Relaxed structures from a DFT study of Mg in place of Ga paired with O in place of N at the 180° domain wall on (10-10) in wurtzite GaN

They can include metastable forms and reference structures, such as a clean host or a free molecule. Learned potentials proposed many of the starting structures, and made any amorphous part.

The defect with the wall at one place (Ga107MgN107O), relaxed in r2SCAN+rVV10:
216
Lattice="10.3488 0 0 0 9.5308 0 0.0003 1.5883 24.8542" pbc="T T T"
N 2.849 2.295 0.97
Ga 4.828 2.295 0.976
N 8.023 2.295 0.971
Ga 10.003 2.294 0.978
N 2.849 5.472 0.97
Ga 4.828 5.472 0.978
N 8.022 5.472 0.973
Ga 10.002 5.472 0.983
N 2.849 8.649 0.97
Ga 4.828 8.649 0.976
N 8.023 8.649 0.971
Ga 10.003 8.649 0.978
Ga 2.221 0.706 1.845
Ga 7.395 0.706 1.845
Ga 2.221 3.883 1.845
Ga 7.395 3.883 1.846
Ga 2.221 7.061 1.845
Ga 7.395 7.061 1.846
N 0.281 0.706 1.867
N 5.455 0.706 1.865
N 0.281 3.882 1.868
N 5.455 3.883 1.866
N 0.281 7.061 1.868
N 5.454 7.061 1.866
N 2.858 0.706 3.693
Ga 4.805 0.706 3.701
N 8.032 0.706 3.693
Ga 9.979 0.706 3.702
N 2.858 3.883 3.693
Ga 4.805 3.883 3.701
N 8.032 3.883 3.694
Ga 9.979 3.883 3.702
N 2.858 7.06 3.693
Ga 4.805 7.06 3.701
N 8.032 7.06 3.694
Ga 9.979 7.061 3.702
N 0.271 2.295 4.613
Ga 2.217 2.295 4.597
N 5.445 2.295 4.612
Ga 7.392 2.295 4.597
N 0.271 5.472 4.612
Ga 2.217 5.472 4.596
N 5.445 5.472 4.611
Ga 7.392 5.472 4.596
N 0.271 8.649 4.613
Ga 2.217 8.649 4.596
N 5.445 8.649 4.612
Ga 7.392 8.649 4.596
N 2.868 2.295 6.439
N 8.042 2.295 6.439
N 2.868 5.472 6.439
N 8.042 5.472 6.439
N 2.868 8.649 6.439
N 8.042 8.649 6.439
Ga 4.808 2.295 6.453
Ga 9.982 2.295 6.453
Ga 4.808 5.472 6.452
Ga 9.982 5.472 6.452
Ga 4.808 8.649 6.452
Ga 9.982 8.649 6.453
N 0.261 0.706 7.334
Ga 2.241 0.706 7.32
N 5.435 0.706 7.335
Ga 7.415 0.706 7.32
N 0.261 3.883 7.334
Ga 2.241 3.884 7.32
N 5.435 3.883 7.334
Ga 7.415 3.884 7.32
N 0.261 7.06 7.334
Ga 2.241 7.06 7.321
N 5.435 7.06 7.334
Ga 7.414 7.06 7.32
Ga 0.332 0.706 9.272
N 2.31 0.706 9.266
Ga 5.506 0.706 9.274
N 7.485 0.706 9.266
Ga 0.332 3.884 9.272
N 2.31 3.884 9.266
Ga 5.506 3.884 9.273
N 7.485 3.884 9.266
Ga 0.331 7.06 9.271
N 2.31 7.06 9.267
Ga 5.505 7.06 9.273
N 7.484 7.06 9.265
Ga 2.94 2.295 10.141
Ga 8.111 2.295 10.14
Ga 2.939 5.472 10.144
Ga 8.111 5.473 10.142
Ga 2.939 8.649 10.144
Ga 8.111 8.648 10.142
N 4.88 2.295 10.162
N 10.053 2.295 10.16
N 4.879 5.472 10.162
N 10.053 5.472 10.161
N 4.879 8.648 10.162
N 10.053 8.648 10.161
Ga 0.365 2.295 11.986
N 2.307 2.295 11.988
Ga 5.531 2.295 11.997
N 7.478 2.295 11.988
Ga 0.36 5.479 11.99
N 2.304 5.471 11.992
Ga 5.531 5.474 11.996
N 7.478 5.473 11.989
Ga 0.36 8.642 11.99
N 2.304 8.649 11.991
Ga 5.531 8.646 11.996
N 7.478 8.647 11.989
Ga 2.944 3.882 12.904
N 4.893 3.885 12.907
Ga 8.111 3.885 12.895
N 10.064 3.88 12.9
Ga 2.941 7.06 12.909
N 4.891 7.06 12.909
Ga 8.114 7.06 12.907
N 10.066 7.06 12.912
Ga 2.944 10.238 12.903
N 4.893 10.236 12.907
Ga 8.111 10.235 12.895
N 10.064 10.241 12.9
Ga 0.373 3.938 14.703
N 2.298 3.874 14.742
Ga 5.53 3.89 14.743
N 7.493 3.888 14.736
N 2.302 7.06 14.743
Ga 5.527 7.06 14.748
N 7.479 7.06 14.74
Ga 0.373 10.183 14.703
N 2.298 10.246 14.742
Ga 5.53 10.231 14.743
N 7.492 10.232 14.736
Ga 0.355 7.06 14.753
N 4.919 2.295 15.65
O 10.03 2.295 15.556
Ga 2.964 2.295 15.682
Ga 8.034 2.295 15.656
Ga 2.939 5.473 15.673
N 4.889 5.47 15.658
Ga 8.111 5.478 15.673
N 10.064 5.461 15.665
Ga 2.939 8.648 15.673
N 4.889 8.65 15.658
Ga 8.111 8.642 15.673
N 10.064 8.659 15.665
Mg 0.335 2.295 17.502
N 2.364 2.295 17.48
Ga 5.528 2.295 17.509
N 7.501 2.295 17.493
Ga 0.353 5.468 17.527
N 2.306 5.473 17.496
Ga 5.524 5.474 17.505
N 7.466 5.478 17.491
N 2.306 8.648 17.496
Ga 5.524 8.647 17.505
N 7.466 8.642 17.491
Ga 0.353 8.653 17.527
Ga 2.941 3.868 18.407
N 4.901 3.887 18.416
Ga 8.127 3.903 18.428
N 10.034 3.946 18.442
Ga 2.937 7.06 18.418
N 4.885 7.06 18.415
Ga 8.118 7.06 18.416
N 10.063 7.06 18.412
N 4.901 10.234 18.416
Ga 8.127 10.218 18.428
N 10.035 10.175 18.442
Ga 2.941 10.253 18.407
Ga 0.34 3.891 20.241
N 2.298 3.885 20.245
N 2.295 7.06 20.249
N 7.474 7.06 20.248
Ga 0.34 10.23 20.241
N 2.298 10.236 20.245
Ga 5.521 3.884 20.257
N 7.466 3.883 20.256
Ga 0.342 7.06 20.256
Ga 5.523 7.06 20.254
Ga 5.521 10.236 20.257
N 7.466 10.237 20.256
Ga 2.933 2.295 21.154
N 4.881 2.295 21.168
Ga 8.118 2.295 21.158
N 10.062 2.295 21.166
Ga 2.937 5.47 21.156
N 4.884 5.474 21.169
Ga 8.119 5.471 21.161
N 10.062 5.477 21.183
N 4.884 8.647 21.169
Ga 8.119 8.649 21.161
N 10.062 8.644 21.183
Ga 2.937 8.651 21.156
Ga 0.347 2.295 23.005
N 2.289 2.295 22.995
Ga 5.522 2.295 23.008
N 7.463 2.295 22.997
Ga 0.349 5.473 23.016
N 2.29 5.472 22.997
Ga 5.523 5.472 23.01
N 7.463 5.473 22.998
Ga 0.349 8.647 23.016
N 2.29 8.648 22.997
Ga 5.523 8.648 23.01
N 7.463 8.648 22.998
Ga 2.917 3.883 23.878
N 4.896 3.883 23.891
Ga 8.093 3.883 23.879
N 10.071 3.882 23.894
Ga 2.918 7.06 23.879
N 4.897 7.06 23.893
Ga 8.094 7.06 23.882
N 10.073 7.06 23.902
Ga 2.917 10.238 23.878
N 4.896 10.237 23.891
Ga 8.093 10.237 23.879
N 10.072 10.238 23.894

The defect with the wall at one place (Ga107MgN107O), relaxed in r2SCAN+rVV10:
216
Lattice="10.3488 0 0 0 9.5308 0 0.0003 1.5883 24.8542" pbc="T T T"
N 2.859 2.294 0.969
Ga 4.839 2.294 0.976
N 8.034 2.294 0.971
Ga 10.013 2.294 0.975
N 2.859 5.47 0.97
Ga 4.838 5.47 0.977
N 8.033 5.47 0.971
Ga 10.012 5.47 0.976
N 2.859 8.648 0.97
Ga 4.838 8.648 0.977
N 8.034 8.648 0.97
Ga 10.012 8.648 0.975
Ga 2.233 0.706 1.846
Ga 7.405 0.706 1.848
Ga 2.233 3.881 1.846
Ga 7.405 3.882 1.848
Ga 2.232 7.059 1.844
Ga 7.404 7.059 1.845
N 0.291 0.706 1.865
N 5.465 0.706 1.866
N 0.291 3.882 1.865
N 5.465 3.882 1.866
N 0.291 7.059 1.864
N 5.464 7.059 1.866
N 2.866 0.707 3.692
Ga 4.813 0.708 3.7
N 8.04 0.705 3.695
Ga 9.984 0.712 3.693
N 2.866 3.881 3.692
Ga 4.813 3.88 3.7
N 8.04 3.883 3.696
Ga 9.984 3.875 3.693
N 2.866 7.059 3.692
Ga 4.813 7.059 3.7
N 8.037 7.059 3.692
Ga 9.979 7.059 3.69
N 0.279 2.294 4.616
Ga 2.231 2.294 4.611
N 5.454 2.294 4.613
Ga 7.404 2.294 4.613
N 0.281 5.474 4.604
Ga 2.233 5.469 4.599
N 5.452 5.47 4.611
Ga 7.4 5.472 4.607
N 0.281 8.644 4.604
Ga 2.233 8.649 4.599
N 5.452 8.649 4.611
Ga 7.401 8.646 4.607
N 2.865 2.294 6.444
N 8.043 2.294 6.447
Ga 9.972 5.416 6.406
N 2.852 5.466 6.44
Ga 4.815 5.464 6.446
N 8.047 5.479 6.446
N 8.047 8.639 6.446
N 2.852 8.653 6.439
Ga 4.815 8.654 6.446
Ga 9.972 8.703 6.406
Ga 4.818 2.294 6.452
Ga 9.989 2.294 6.457
O 0.314 7.059 7.26
N 0.281 0.695 7.369
Ga 2.233 0.712 7.377
N 5.456 0.704 7.361
Ga 7.405 0.706 7.377
N 0.281 3.893 7.369
Ga 2.233 3.876 7.377
N 5.456 3.884 7.361
Ga 7.405 3.881 7.377
Ga 2.309 7.059 7.36
N 5.425 7.059 7.353
Ga 7.381 7.059 7.386
N 2.878 0.712 9.194
Ga 4.821 0.707 9.208
N 8.038 0.706 9.2
Ga 9.991 0.701 9.231
N 2.878 3.876 9.194
Ga 4.82 3.88 9.208
N 8.038 3.881 9.2
Ga 9.991 3.886 9.23
N 2.843 7.059 9.197
Ga 4.816 7.059 9.212
N 7.98 7.059 9.184
Mg 10.008 7.059 9.205
N 0.281 2.294 10.116
Ga 2.226 2.294 10.119
N 5.459 2.294 10.119
Ga 7.408 2.294 10.122
N 0.309 5.408 10.146
Ga 2.217 5.452 10.132
N 5.443 5.467 10.12
Ga 7.403 5.486 10.111
Ga 7.403 8.632 10.111
N 0.31 8.71 10.146
Ga 2.218 8.667 10.132
N 5.443 8.651 10.12
N 8.046 5.469 11.949
Ga 10.004 5.463 11.945
N 8.046 8.649 11.949
Ga 10.004 8.655 11.945
N 2.87 2.294 11.952
Ga 4.821 2.294 11.958
N 8.049 2.294 11.953
Ga 10.002 2.294 11.96
N 2.878 5.471 11.96
Ga 4.822 5.47 11.961
N 2.878 8.648 11.96
Ga 4.823 8.648 11.961
N 0.282 3.877 12.887
Ga 2.225 3.883 12.865
N 5.46 3.88 12.872
Ga 7.407 3.884 12.86
N 0.282 7.059 12.87
Ga 2.225 7.059 12.862
N 5.463 7.059 12.872
Ga 7.41 7.059 12.858
N 0.282 10.241 12.887
Ga 2.225 10.235 12.865
N 5.46 10.238 12.872
Ga 7.407 10.234 12.86
N 2.88 3.881 14.703
Ga 4.821 3.882 14.714
N 8.053 3.882 14.701
Ga 9.994 3.88 14.72
N 2.88 7.059 14.701
Ga 4.821 7.059 14.712
N 8.055 7.059 14.7
Ga 9.996 7.059 14.709
N 2.88 10.237 14.702
Ga 4.821 10.237 14.714
N 8.053 10.236 14.701
Ga 9.994 10.238 14.72
N 0.271 2.294 15.606
Ga 2.25 2.294 15.586
N 5.447 2.294 15.597
Ga 7.425 2.294 15.583
N 0.272 5.472 15.598
Ga 2.251 5.471 15.584
N 5.447 5.471 15.595
Ga 7.426 5.471 15.582
N 0.272 8.646 15.598
Ga 2.251 8.648 15.584
N 5.447 8.648 15.595
Ga 7.426 8.647 15.582
Ga 0.341 2.293 17.541
N 2.32 2.293 17.532
Ga 5.514 2.293 17.536
N 7.494 2.293 17.529
Ga 0.34 5.471 17.536
N 2.32 5.47 17.529
Ga 5.514 5.47 17.535
N 7.494 5.471 17.528
Ga 0.34 8.647 17.536
N 2.32 8.647 17.529
Ga 5.514 8.647 17.535
N 7.494 8.647 17.528
Ga 2.948 3.882 18.404
N 4.888 3.882 18.424
Ga 8.121 3.882 18.403
N 10.062 3.883 18.426
Ga 2.947 7.059 18.403
N 4.888 7.059 18.424
Ga 8.122 7.059 18.403
N 10.062 7.059 18.426
Ga 2.948 10.235 18.404
N 4.888 10.235 18.424
Ga 8.122 10.236 18.403
N 10.062 10.235 18.427
Ga 0.363 3.883 20.261
N 2.31 3.882 20.252
Ga 5.538 3.882 20.259
N 7.484 3.882 20.252
Ga 0.363 7.059 20.26
N 2.31 7.059 20.252
Ga 5.538 7.059 20.259
N 7.484 7.059 20.251
Ga 0.363 10.235 20.261
N 2.31 10.236 20.252
Ga 5.538 10.236 20.259
N 7.484 10.236 20.252
Ga 2.951 2.293 21.155
N 4.898 2.293 21.169
Ga 8.125 2.294 21.155
N 10.072 2.293 21.17
Ga 2.951 5.471 21.155
N 4.898 5.471 21.17
Ga 8.125 5.471 21.155
N 10.072 5.471 21.171
Ga 2.951 8.647 21.155
N 4.898 8.647 21.17
Ga 8.125 8.647 21.155
N 10.072 8.647 21.171
Ga 0.361 2.293 23.011
N 2.301 2.293 22.997
Ga 5.535 2.293 23.011
N 7.475 2.294 22.997
Ga 0.361 5.471 23.011
N 2.301 5.471 22.997
Ga 5.535 5.471 23.011
N 7.475 5.47 22.997
Ga 0.361 8.647 23.011
N 2.301 8.647 22.997
Ga 5.535 8.647 23.011
N 7.475 8.647 22.997
Ga 2.929 3.882 23.878
N 4.908 3.882 23.892
Ga 8.102 3.882 23.879
N 10.082 3.882 23.892
Ga 2.929 7.059 23.879
N 4.908 7.059 23.892
Ga 8.102 7.059 23.879
N 10.082 7.059 23.892
Ga 2.929 10.236 23.878
N 4.908 10.236 23.892
Ga 8.102 10.236 23.879
N 10.082 10.236 23.892

The defect with the wall at one place (Ga107MgN107O), relaxed in r2SCAN+rVV10:
216
Lattice="10.3488 0 0 0 9.5308 0 0.0003 1.5883 24.8542" pbc="T T T"
N 2.854 2.295 0.968
Ga 4.833 2.295 0.973
N 8.028 2.295 0.967
Ga 10.008 2.295 0.973
N 2.854 5.472 0.968
Ga 4.833 5.472 0.973
N 8.028 5.472 0.967
Ga 10.008 5.472 0.973
N 2.854 8.649 0.968
Ga 4.833 8.649 0.973
N 8.028 8.649 0.968
Ga 10.008 8.649 0.974
Ga 2.226 0.707 1.842
Ga 7.4 0.707 1.841
Ga 2.226 3.884 1.842
Ga 7.4 3.884 1.841
Ga 2.226 7.06 1.842
Ga 7.4 7.06 1.841
N 0.286 0.707 1.862
N 5.46 0.707 1.862
N 0.286 3.884 1.862
N 5.46 3.884 1.861
N 0.286 7.06 1.862
N 5.46 7.061 1.862
N 2.863 0.707 3.69
Ga 4.81 0.707 3.697
N 8.038 0.707 3.689
Ga 9.984 0.708 3.696
N 2.863 3.884 3.691
Ga 4.81 3.884 3.697
N 8.038 3.884 3.688
Ga 9.984 3.884 3.696
N 2.863 7.06 3.69
Ga 4.81 7.06 3.697
N 8.038 7.06 3.689
Ga 9.984 7.059 3.696
N 0.276 2.296 4.608
Ga 2.223 2.296 4.596
N 5.449 2.295 4.607
Ga 7.396 2.296 4.592
N 0.276 5.472 4.608
Ga 2.223 5.471 4.596
N 5.449 5.472 4.607
Ga 7.396 5.471 4.592
N 0.277 8.649 4.606
Ga 2.224 8.649 4.592
N 5.45 8.649 4.607
Ga 7.396 8.649 4.589
N 2.872 2.295 6.438
Ga 4.813 2.297 6.45
N 8.047 2.298 6.433
Ga 9.985 2.302 6.446
N 2.872 5.472 6.438
Ga 4.813 5.47 6.45
N 8.047 5.47 6.433
Ga 9.985 5.466 6.446
N 2.876 8.649 6.434
N 8.046 8.649 6.431
Ga 9.983 8.649 6.44
Ga 4.818 8.649 6.45
N 0.264 0.705 7.322
Ga 2.253 0.704 7.319
N 5.444 0.709 7.329
Ga 7.421 0.709 7.311
N 0.264 3.884 7.338
Ga 2.246 3.884 7.328
N 5.439 3.884 7.331
Ga 7.417 3.884 7.323
N 0.264 7.063 7.322
Ga 2.254 7.064 7.319
N 5.444 7.059 7.329
Ga 7.421 7.058 7.311
Ga 0.341 0.762 9.241
Ga 0.341 7.006 9.24
N 2.296 0.697 9.267
Ga 5.509 0.713 9.27
N 7.507 0.711 9.255
Ga 0.331 3.884 9.285
N 2.307 3.884 9.269
Ga 5.501 3.884 9.277
N 7.483 3.884 9.263
N 2.296 7.07 9.267
Ga 5.509 7.054 9.27
N 7.506 7.056 9.255
N 4.905 8.649 10.147
Ga 8.032 8.649 10.145
O 10.02 8.649 10.055
Ga 2.932 2.294 10.16
N 4.875 2.292 10.156
Ga 8.104 2.303 10.161
N 10.047 2.288 10.171
Ga 2.932 5.473 10.16
N 4.874 5.475 10.156
Ga 8.104 5.464 10.161
N 10.047 5.479 10.171
Ga 2.956 8.649 10.17
Ga 0.353 2.292 12.033
N 2.303 2.296 11.992
Ga 5.523 2.297 12.007
N 7.462 2.301 11.987
Ga 0.353 5.476 12.033
N 2.303 5.471 11.992
Ga 5.523 5.47 12.007
N 7.461 5.466 11.987
Mg 0.337 8.649 12.008
N 2.362 8.649 11.977
Ga 5.527 8.649 12.01
N 7.497 8.649 11.988
Ga 2.93 3.884 12.914
N 4.88 3.884 12.911
Ga 8.111 3.884 12.911
N 10.058 3.884 12.911
Ga 8.12 7.041 12.924
N 10.029 6.998 12.94
Ga 2.935 7.076 12.903
N 4.897 7.057 12.912
Ga 2.935 10.222 12.903
N 4.897 10.241 12.912
Ga 8.121 10.257 12.924
N 10.03 10.3 12.94
N 2.292 3.884 14.746
Ga 5.522 3.884 14.749
N 7.471 3.884 14.745
Ga 0.338 7.053 14.737
N 2.295 7.059 14.743
Ga 0.338 10.245 14.737
N 2.295 10.239 14.743
Ga 0.34 3.884 14.753
Ga 5.52 7.06 14.752
N 7.463 7.061 14.753
Ga 5.52 10.238 14.752
N 7.463 10.237 14.753
Ga 2.93 2.293 15.66
N 4.88 2.297 15.664
Ga 8.112 2.294 15.664
N 10.058 2.3 15.68
Ga 2.929 5.474 15.66
N 4.88 5.47 15.664
Ga 8.112 5.473 15.664
N 10.058 5.467 15.68
Ga 2.926 8.649 15.658
N 4.877 8.649 15.664
Ga 8.111 8.649 15.662
N 10.058 8.649 15.663
Ga 0.348 2.297 17.503
N 2.297 2.296 17.499
Ga 5.521 2.296 17.497
N 7.47 2.296 17.5
Ga 0.348 5.47 17.503
N 2.297 5.472 17.499
Ga 5.521 5.472 17.497
N 7.47 5.471 17.5
Ga 0.346 8.649 17.493
N 2.296 8.649 17.498
Ga 5.521 8.649 17.495
N 7.47 8.649 17.499
Ga 2.936 3.884 18.411
N 4.885 3.884 18.416
Ga 8.111 3.884 18.413
N 10.059 3.884 18.425
Ga 2.935 7.061 18.409
N 4.885 7.061 18.415
Ga 8.111 7.061 18.41
N 10.059 7.061 18.418
Ga 2.936 10.237 18.409
N 4.885 10.237 18.415
Ga 8.111 10.237 18.41
N 10.059 10.236 18.418
N 2.299 3.884 20.25
Ga 5.523 3.883 20.249
Ga 0.349 7.061 20.249
N 2.299 7.061 20.249
Ga 5.523 7.061 20.247
N 7.473 7.06 20.249
Ga 0.349 10.237 20.249
N 2.299 10.237 20.249
Ga 5.523 10.237 20.247
N 7.473 10.237 20.249
Ga 0.349 3.884 20.253
N 7.473 3.884 20.25
Ga 2.943 2.295 21.154
N 4.888 2.295 21.166
Ga 8.117 2.295 21.155
N 10.063 2.294 21.169
Ga 2.943 5.472 21.154
N 4.888 5.472 21.166
Ga 8.117 5.472 21.154
N 10.063 5.473 21.169
Ga 2.943 8.649 21.154
N 4.888 8.649 21.166
Ga 8.117 8.649 21.154
N 10.063 8.649 21.168
Ga 0.352 2.295 23.007
N 2.293 2.295 22.995
Ga 5.526 2.295 23.006
N 7.467 2.295 22.995
Ga 0.352 5.473 23.007
N 2.293 5.472 22.995
Ga 5.526 5.472 23.006
N 7.467 5.472 22.995
Ga 0.352 8.649 23.007
N 2.293 8.649 22.994
Ga 5.526 8.649 23.005
N 7.467 8.649 22.994
Ga 2.921 3.884 23.876
N 4.9 3.884 23.888
Ga 8.096 3.884 23.876
N 10.075 3.884 23.889
Ga 2.921 7.061 23.876
N 4.9 7.061 23.888
Ga 8.096 7.061 23.876
N 10.075 7.061 23.889
Ga 2.921 10.237 23.876
N 4.9 10.237 23.889
Ga 8.096 10.237 23.876
N 10.075 10.237 23.89

The defect with the wall at one place (Ga107MgN107O), relaxed in r2SCAN+rVV10:
216
Lattice="10.3488 0 0 0 9.5308 0 0.0003 1.5883 24.8542" pbc="T T T"
N 2.854 2.295 0.967
Ga 4.833 2.295 0.973
N 8.028 2.295 0.969
Ga 10.008 2.295 0.973
N 2.854 5.472 0.967
Ga 4.833 5.472 0.973
N 8.028 5.472 0.969
Ga 10.008 5.472 0.973
N 2.854 8.649 0.968
Ga 4.833 8.649 0.974
N 8.028 8.649 0.969
Ga 10.008 8.649 0.973
Ga 2.227 0.707 1.843
Ga 7.401 0.707 1.845
Ga 2.228 3.883 1.843
Ga 7.401 3.883 1.845
Ga 2.227 7.06 1.843
Ga 7.401 7.06 1.845
N 0.286 0.707 1.861
N 5.461 0.706 1.863
N 0.287 3.883 1.861
N 5.461 3.883 1.863
N 0.286 7.06 1.861
N 5.46 7.06 1.863
N 2.864 0.707 3.69
Ga 4.81 0.707 3.696
N 8.038 0.707 3.692
Ga 9.983 0.707 3.693
N 2.864 3.883 3.69
Ga 4.81 3.883 3.697
N 8.038 3.883 3.693
Ga 9.984 3.883 3.693
N 2.864 7.06 3.69
Ga 4.81 7.06 3.696
N 8.038 7.06 3.692
Ga 9.983 7.059 3.693
N 0.278 2.296 4.605
Ga 2.229 2.296 4.6
N 5.452 2.295 4.609
Ga 7.401 2.295 4.604
N 0.278 5.471 4.605
Ga 2.229 5.471 4.6
N 5.452 5.472 4.609
Ga 7.401 5.472 4.604
N 0.278 8.649 4.603
Ga 2.229 8.649 4.598
N 5.451 8.649 4.608
Ga 7.4 8.649 4.6
N 2.865 2.296 6.44
Ga 4.816 2.297 6.444
N 8.039 2.294 6.446
Ga 9.988 2.302 6.434
N 2.865 5.471 6.44
Ga 4.816 5.47 6.444
N 8.039 5.473 6.446
Ga 9.988 5.464 6.434
N 2.866 8.649 6.437
Ga 4.816 8.649 6.443
N 8.037 8.649 6.442
Ga 9.984 8.649 6.429
N 0.28 0.703 7.344
Ga 2.228 0.706 7.343
N 0.28 7.063 7.344
Ga 2.228 7.061 7.343
N 5.45 0.706 7.36
Ga 7.394 0.705 7.352
N 0.276 3.883 7.362
Ga 2.224 3.883 7.353
N 5.451 3.883 7.36
Ga 7.397 3.883 7.357
N 5.45 7.06 7.36
Ga 7.394 7.062 7.352
N 2.861 0.707 9.182
Ga 4.815 0.711 9.204
N 8.058 0.698 9.195
Ga 9.979 0.756 9.153
N 2.872 3.883 9.188
Ga 4.814 3.883 9.206
N 8.05 3.883 9.193
Ga 9.991 3.883 9.211
Ga 9.979 7.01 9.153
N 2.861 7.059 9.182
Ga 4.815 7.056 9.204
N 8.058 7.069 9.195
O 0.285 8.649 9.97
N 0.271 2.283 10.086
Ga 2.251 2.299 10.089
N 5.438 2.293 10.082
Ga 7.419 2.296 10.091
N 0.271 5.483 10.086
Ga 2.251 5.468 10.089
N 5.438 5.473 10.082
Ga 7.418 5.47 10.091
Ga 2.348 8.649 10.107
N 5.434 8.649 10.085
Ga 7.409 8.649 10.095
N 2.312 2.298 12.017
Ga 5.5 2.295 12.037
N 7.47 2.3 12.02
N 2.312 5.468 12.017
Ga 5.5 5.471 12.037
N 7.469 5.466 12.02
Mg 0.291 8.649 12.011
N 2.357 8.648 11.977
Ga 5.502 8.649 12.044
N 7.491 8.649 12.025
Ga 0.328 2.291 12.055
Ga 0.328 5.476 12.055
Ga 2.932 3.883 12.907
N 4.87 3.883 12.917
Ga 8.112 3.883 12.904
N 10.05 3.883 12.911
Ga 8.118 7.046 12.917
N 10.023 6.999 12.944
Ga 2.926 7.07 12.891
N 4.875 7.057 12.919
Ga 2.926 10.227 12.891
N 4.875 10.24 12.919
Ga 8.118 10.251 12.917
N 10.023 10.298 12.944
N 2.29 3.883 14.744
N 7.47 3.883 14.745
Ga 0.337 7.054 14.74
N 2.292 7.061 14.737
Ga 0.337 10.243 14.74
N 2.292 10.236 14.737
Ga 0.34 3.883 14.757
Ga 5.524 3.883 14.756
Ga 5.519 7.059 14.759
N 7.459 7.059 14.755
Ga 5.519 10.238 14.759
N 7.459 10.238 14.755
Ga 2.925 2.292 15.656
N 4.877 2.297 15.665
Ga 8.108 2.294 15.663
N 10.055 2.3 15.679
Ga 2.925 5.474 15.656
N 4.877 5.469 15.665
Ga 8.108 5.473 15.663
N 10.055 5.467 15.679
Ga 2.922 8.649 15.655
N 4.874 8.649 15.665
Ga 8.105 8.649 15.66
N 10.054 8.649 15.663
Ga 0.345 2.296 17.503
N 2.295 2.294 17.497
Ga 5.519 2.295 17.498
N 7.467 2.296 17.501
Ga 0.345 5.47 17.503
N 2.295 5.472 17.497
Ga 5.519 5.471 17.498
N 7.467 5.471 17.501
Ga 0.343 8.649 17.493
N 2.293 8.649 17.496
Ga 5.519 8.649 17.497
N 7.467 8.649 17.5
Ga 2.933 3.883 18.409
N 4.882 3.883 18.417
Ga 8.109 3.883 18.413
N 10.057 3.883 18.425
Ga 2.932 7.061 18.408
N 4.882 7.06 18.415
Ga 8.108 7.06 18.411
N 10.056 7.061 18.418
Ga 2.932 10.236 18.409
N 4.882 10.237 18.415
Ga 8.108 10.237 18.411
N 10.056 10.236 18.418
N 2.297 3.883 20.249
Ga 5.521 3.883 20.249
Ga 0.346 7.061 20.249
N 2.297 7.06 20.248
Ga 5.521 7.06 20.248
N 7.471 7.06 20.25
Ga 0.346 10.236 20.249
N 2.297 10.237 20.248
Ga 5.521 10.237 20.248
N 7.471 10.237 20.25
Ga 0.347 3.883 20.253
N 7.471 3.883 20.251
Ga 2.94 2.294 21.154
N 4.886 2.294 21.167
Ga 8.115 2.295 21.156
N 10.061 2.294 21.169
Ga 2.94 5.472 21.154
N 4.886 5.472 21.166
Ga 8.115 5.472 21.155
N 10.061 5.473 21.169
Ga 2.94 8.649 21.154
N 4.886 8.649 21.166
Ga 8.115 8.649 21.155
N 10.06 8.649 21.168
Ga 0.35 2.294 23.007
N 2.291 2.295 22.995
Ga 5.525 2.295 23.006
N 7.465 2.295 22.996
Ga 0.351 5.472 23.007
N 2.291 5.472 22.994
Ga 5.525 5.472 23.006
N 7.465 5.472 22.996
Ga 0.35 8.649 23.006
N 2.291 8.649 22.994
Ga 5.525 8.649 23.006
N 7.465 8.649 22.996
Ga 2.92 3.883 23.876
N 4.899 3.883 23.889
Ga 8.094 3.883 23.878
N 10.073 3.883 23.889
Ga 2.92 7.06 23.876
N 4.899 7.06 23.889
Ga 8.094 7.06 23.878
N 10.073 7.06 23.889
Ga 2.92 10.237 23.876
N 4.899 10.237 23.889
Ga 8.094 10.237 23.878
N 10.073 10.237 23.89
